Relaxed surfaces of VReS4 (Pbcm)

Miller indices refer to the conventional cell with roughly a = 6.2 Å, b = 5.4 Å, c = 12.3 Å. A slab's termination, or an adsorbate's site, needn't be the most stable one. Unless it was free, the lattice is the bulk crystal's, which may come from another functional.

A (001) slab (4 Re, 16 S and 4 V atoms), relaxed in r2SCAN+rVV10:
24
Lattice="5.3945 0 0 0 6.2431 0 0 0 23.786" pbc="T T F"
S 0.454 0.765 7.304
S 3.131 2.316 7.279
S 0.434 3.927 7.279
S 3.151 5.478 7.304
V 2.248 0.786 8.807
Re 4.937 2.353 8.807
Re 2.24 3.89 8.807
V 4.945 5.457 8.807
S 0.453 0.764 10.311
S 3.131 2.316 10.334
S 0.434 3.927 10.334
S 3.151 5.479 10.311
S 2.244 0.764 13.475
S 4.96 2.316 13.452
S 2.263 3.927 13.452
S 4.941 5.479 13.475
V 0.449 0.786 14.979
Re 3.154 2.353 14.98
Re 0.457 3.89 14.98
V 3.147 5.457 14.979
S 2.244 0.765 16.482
S 4.96 2.316 16.507
S 2.263 3.927 16.507
S 4.941 5.478 16.482
